Relaxed structures: Fm-3m Rb2O(111) on Fm-3m RbH(100)

7 cells of Rb2O(111) on 8 of RbH(100), with [1-21] along [011]; the film is strained by +2.6% and +1.6% in the plane and −2.6% along its normal. The learned potential PET-MAD placed the film on the substrate, for up to three pairs of terminations. DFT then relaxed up to 6 Å on each side of the interface, with the rest of the substrate held and the rest of the film rigid, and the same atoms of each slab alone.

The interface (56 H, 35 O and 126 Rb atoms), relaxed in r2SCAN+rVV10:
217
Lattice="-8.4297 0 0 -4.2148 -16.8593 0 0 0 51.2" pbc="T T F"
Rb -8.431 -12.646 6.726
Rb -4.216 -12.646 6.726
Rb -8.431 -8.431 6.726
Rb -4.216 -8.431 6.726
Rb -8.431 -4.216 6.726
Rb -4.216 -4.216 6.726
Rb -4.216 -0.001 6.726
Rb -0.001 -0.001 6.726
H -10.543 -14.756 6.8
H -6.328 -14.756 6.8
H -10.543 -10.541 6.8
H -6.328 -10.541 6.8
H -6.328 -6.326 6.8
H -2.113 -6.326 6.8
H -6.328 -2.111 6.8
H -2.113 -2.111 6.8
H -8.432 -16.858 9.691
H -4.217 -16.858 9.691
Rb -10.527 -14.744 9.706
Rb -6.313 -14.744 9.706
H -8.432 -12.643 9.691
H -4.217 -12.643 9.691
Rb -10.527 -10.529 9.706
Rb -6.313 -10.529 9.706
H -8.432 -8.428 9.691
H -4.217 -8.428 9.691
Rb -6.313 -6.314 9.706
Rb -2.098 -6.314 9.706
H -8.432 -4.213 9.691
H -4.217 -4.213 9.691
Rb -6.313 -2.099 9.706
Rb -2.098 -2.099 9.706
H -10.537 -14.752 12.686
H -6.322 -14.752 12.686
Rb -8.43 -12.645 12.686
Rb -4.215 -12.645 12.686
H -10.537 -10.537 12.686
H -6.322 -10.537 12.686
Rb -8.43 -8.43 12.686
Rb -4.215 -8.43 12.686
H -6.322 -6.322 12.686
H -2.107 -6.322 12.686
Rb -8.43 -4.215 12.686
Rb -4.215 -4.215 12.686
H -6.322 -2.107 12.686
H -2.107 -2.107 12.686
Rb -4.215 0 12.686
Rb 0 0 12.686
Rb -10.537 -14.752 15.667
Rb -6.322 -14.752 15.667
H -8.43 -12.645 15.667
H -4.215 -12.645 15.667
Rb -10.537 -10.537 15.667
Rb -6.322 -10.537 15.667
H -8.43 -8.43 15.667
H -4.215 -8.43 15.667
Rb -6.322 -6.322 15.667
Rb -2.107 -6.322 15.667
H -8.43 -4.215 15.667
H -4.215 -4.215 15.667
Rb -6.322 -2.107 15.667
Rb -2.107 -2.107 15.667
H -4.215 0 15.667
H 0 0 15.667
H -10.537 -14.752 18.647
H -6.322 -14.752 18.647
Rb -8.43 -12.645 18.647
Rb -4.215 -12.645 18.647
H -10.537 -10.537 18.647
H -6.322 -10.537 18.647
Rb -8.43 -8.43 18.647
Rb -4.215 -8.43 18.647
H -6.322 -6.322 18.647
H -2.107 -6.322 18.647
Rb -8.43 -4.215 18.647
Rb -4.215 -4.215 18.647
H -6.322 -2.107 18.647
H -2.107 -2.107 18.647
Rb -4.215 0 18.647
Rb 0 0 18.647
H -8.44 -16.851 21.627
Rb -6.373 -14.767 21.644
Rb -10.487 -14.746 21.584
H -4.216 -12.678 21.646
Rb -10.54 -10.528 21.626
Rb -6.324 -10.545 21.626
H -8.432 -8.399 21.647
Rb -6.272 -6.33 21.592
H -8.424 -4.199 21.589
H -4.224 -4.225 21.627
Rb -6.248 -2.111 21.562
H -8.423 -0.017 21.586
H -8.433 -12.621 21.666
H -4.218 -8.456 21.671
Rb -2.161 -6.31 21.65
Rb -2.182 -2.109 21.652
Rb -8.326 -4.127 24.375
Rb -8.318 -0.075 24.37
H -10.532 -14.745 24.493
Rb -4.189 -12.813 24.543
Rb -8.409 -8.264 24.548
H -6.324 -6.331 24.502
H -6.295 -2.108 24.467
H -6.313 -14.834 24.617
H -6.339 -10.586 24.556
H -10.55 -10.499 24.555
H -2.098 -6.242 24.622
H -2.095 -2.1 24.642
Rb -8.466 -12.515 24.759
Rb -4.252 -8.58 24.788
Rb -8.493 -16.819 24.897
Rb -4.28 -4.266 24.918
Rb -5.919 -16.465 27.235
Rb -1.697 -4.661 27.24
Rb -10.215 -14.271 27.306
Rb -5.976 -11.597 27.275
Rb -10.178 -9.519 27.28
Rb -6.012 -6.829 27.306
Rb -6.01 -2.116 27.313
O -8.695 -16.585 28.045
O -4.482 -4.52 28.045
O -4.516 -9.314 28.147
O -8.729 -11.794 28.154
O -4.504 -14.15 28.297
O -8.72 -6.96 28.294
O -8.675 -2.123 28.36
Rb -3.053 -2.128 28.991
Rb -7.322 -14.122 29.071
Rb -3.162 -11.819 29.139
Rb -7.369 -9.289 29.142
Rb -3.115 -6.993 29.07
Rb -11.605 -16.599 29.182
Rb -7.384 -4.498 29.184
Rb -8.736 -16.591 30.96
Rb -8.766 -11.762 31.009
Rb -4.549 -9.347 31.012
Rb -4.519 -4.519 30.963
Rb -4.569 -14.173 31.073
Rb -8.786 -6.933 31.069
Rb -8.791 -2.122 31.098
O -11.587 -16.575 31.949
O -7.373 -14.167 31.949
O -3.158 -11.758 31.949
O -7.373 -9.35 31.949
O -3.158 -6.941 31.949
O -7.373 -4.533 31.949
O -3.158 -2.124 31.949
Rb -5.968 -16.575 32.885
Rb -10.183 -14.166 32.885
Rb -5.968 -11.758 32.885
Rb -10.183 -9.349 32.885
Rb -5.968 -6.941 32.885
Rb -1.753 -4.532 32.885
Rb -5.968 -2.124 32.885
Rb -11.587 -16.574 34.78
Rb -7.372 -14.165 34.78
Rb -3.158 -11.757 34.78
Rb -7.372 -9.348 34.78
Rb -3.158 -6.94 34.78
Rb -7.372 -4.531 34.78
Rb -3.158 -2.123 34.78
O -5.968 -16.575 35.721
O -10.183 -14.167 35.721
O -5.968 -11.758 35.721
O -10.182 -9.35 35.721
O -5.968 -6.941 35.721
O -1.753 -4.533 35.721
O -5.968 -2.124 35.721
Rb -8.778 -16.575 36.658
Rb -4.563 -14.166 36.658
Rb -8.778 -11.758 36.658
Rb -4.563 -9.349 36.658
Rb -8.778 -6.941 36.658
Rb -4.563 -4.532 36.658
Rb -8.778 -2.124 36.658
Rb -5.968 -16.574 38.553
Rb -10.182 -14.165 38.553
Rb -5.968 -11.757 38.553
Rb -10.182 -9.348 38.553
Rb -5.968 -6.94 38.553
Rb -1.753 -4.531 38.553
Rb -5.968 -2.123 38.553
O -8.777 -16.575 39.493
O -4.563 -14.167 39.493
O -8.777 -11.758 39.493
O -4.563 -9.35 39.493
O -8.777 -6.941 39.493
O -4.563 -4.533 39.493
O -8.777 -2.124 39.493
Rb -11.6 -16.575 40.426
Rb -7.385 -14.166 40.426
Rb -3.17 -11.758 40.426
Rb -7.385 -9.35 40.426
Rb -3.17 -6.941 40.426
Rb -7.385 -4.532 40.426
Rb -3.17 -2.124 40.426
Rb -8.801 -16.572 42.352
Rb -4.587 -14.163 42.352
Rb -8.801 -11.755 42.352
Rb -4.587 -9.346 42.352
Rb -8.801 -6.938 42.352
Rb -4.587 -4.529 42.352
Rb -8.801 -2.121 42.352
O -11.617 -16.569 43.266
O -7.402 -14.161 43.266
O -3.187 -11.752 43.266
O -7.402 -9.344 43.266
O -3.187 -6.936 43.266
O -7.402 -4.527 43.266
O -3.187 -2.119 43.266
Rb -6.009 -16.579 44.397
Rb -10.224 -14.171 44.397
Rb -6.009 -11.762 44.397
Rb -10.224 -9.354 44.397
Rb -6.009 -6.945 44.397
Rb -1.794 -4.537 44.397
Rb -6.009 -2.128 44.397

The strained slab of Fm-3m Rb2O(111) alone (35 O and 70 Rb atoms), relaxed in r2SCAN+rVV10:
105
Lattice="-8.4297 0 0 -4.2148 -16.8593 0 0 0 30.72" pbc="T T F"
Rb -5.942 -16.566 6.773
Rb -10.159 -14.168 6.774
Rb -5.924 -11.749 6.771
Rb -10.153 -9.351 6.773
Rb -5.947 -6.943 6.776
Rb -1.718 -4.526 6.772
Rb -5.92 -2.122 6.772
O -8.768 -16.572 7.829
O -4.556 -14.165 7.83
O -8.776 -11.754 7.838
O -4.557 -9.352 7.831
O -8.767 -6.94 7.831
O -4.552 -4.526 7.833
O -8.771 -2.125 7.838
Rb -11.579 -16.581 8.745
Rb -7.364 -14.156 8.742
Rb -7.366 -9.354 8.747
Rb -3.146 -6.936 8.741
Rb -7.359 -4.526 8.745
Rb -3.143 -11.757 8.751
Rb -3.139 -2.12 8.75
Rb -8.778 -16.569 10.655
Rb -4.564 -14.165 10.656
Rb -8.778 -11.755 10.664
Rb -4.563 -9.344 10.656
Rb -8.776 -6.937 10.656
Rb -4.562 -4.529 10.658
Rb -8.776 -2.124 10.664
O -11.595 -16.571 11.591
O -7.38 -14.163 11.591
O -3.165 -11.754 11.591
O -7.38 -9.346 11.591
O -3.165 -6.937 11.591
O -7.38 -4.529 11.591
O -3.165 -2.12 11.591
Rb -5.975 -16.57 12.528
Rb -10.19 -14.162 12.528
Rb -5.975 -11.754 12.528
Rb -10.19 -9.345 12.528
Rb -5.975 -6.937 12.528
Rb -1.76 -4.528 12.528
Rb -5.975 -2.12 12.528
Rb -11.595 -16.569 14.423
Rb -7.38 -14.161 14.423
Rb -3.165 -11.752 14.423
Rb -7.38 -9.344 14.423
Rb -3.165 -6.935 14.423
Rb -7.38 -4.527 14.423
Rb -3.165 -2.118 14.423
O -5.975 -16.571 15.363
O -10.19 -14.163 15.363
O -5.975 -11.754 15.363
O -10.19 -9.346 15.363
O -5.975 -6.937 15.363
O -1.76 -4.529 15.363
O -5.975 -2.12 15.363
Rb -8.785 -16.57 16.3
Rb -4.57 -14.162 16.3
Rb -8.785 -11.754 16.3
Rb -4.57 -9.345 16.3
Rb -8.785 -6.937 16.3
Rb -4.57 -4.528 16.3
Rb -8.785 -2.12 16.3
Rb -5.975 -16.569 18.195
Rb -10.19 -14.161 18.195
Rb -5.975 -11.752 18.195
Rb -10.19 -9.344 18.195
Rb -5.975 -6.935 18.195
Rb -1.76 -4.527 18.195
Rb -5.975 -2.118 18.195
O -8.785 -16.571 19.136
O -4.57 -14.163 19.136
O -8.785 -11.754 19.136
O -4.57 -9.346 19.136
O -8.785 -6.937 19.136
O -4.57 -4.529 19.136
O -8.785 -2.12 19.136
Rb -11.607 -16.57 20.068
Rb -7.392 -14.162 20.068
Rb -3.177 -11.754 20.068
Rb -7.392 -9.345 20.068
Rb -3.177 -6.937 20.068
Rb -7.392 -4.528 20.068
Rb -3.177 -2.12 20.068
Rb -8.809 -16.567 21.995
Rb -4.594 -14.159 21.995
Rb -8.809 -11.75 21.995
Rb -4.594 -9.342 21.995
Rb -8.809 -6.933 21.995
Rb -4.594 -4.525 21.995
Rb -8.809 -2.116 21.995
O -11.624 -16.565 22.909
O -7.409 -14.157 22.909
O -3.194 -11.748 22.909
O -7.409 -9.34 22.909
O -3.194 -6.931 22.909
O -7.409 -4.523 22.909
O -3.194 -2.114 22.909
Rb -6.016 -16.575 24.04
Rb -10.231 -14.166 24.04
Rb -6.016 -11.758 24.04
Rb -10.231 -9.349 24.04
Rb -6.016 -6.941 24.04
Rb -1.801 -4.532 24.04
Rb -6.016 -2.124 24.04
